Relaxed crystal structures

Ta2CSe2 (P-3m1), relaxed in r2SCAN+rVV10:
{"group": "P-3m1", "cell": {"a": 3.322, "c": 9.049}, "sites": [["Ta", "2d", "1/3", "2/3", 0.1268], ["C", "1a", 0, 0, 0], ["Se", "2d", "2/3", "1/3", 0.3228]]}

Ta2CS2 (P63/mmc), relaxed in r2SCAN+rVV10:
{"group": "P6_3/mmc", "cell": {"a": 3.3, "c": 17.536}, "sites": [["Ta", "4f", "1/3", "2/3", 0.1752], ["C", "2b", 0, 0, 0.25], ["S", "4f", "2/3", "1/3", 0.0873]]}
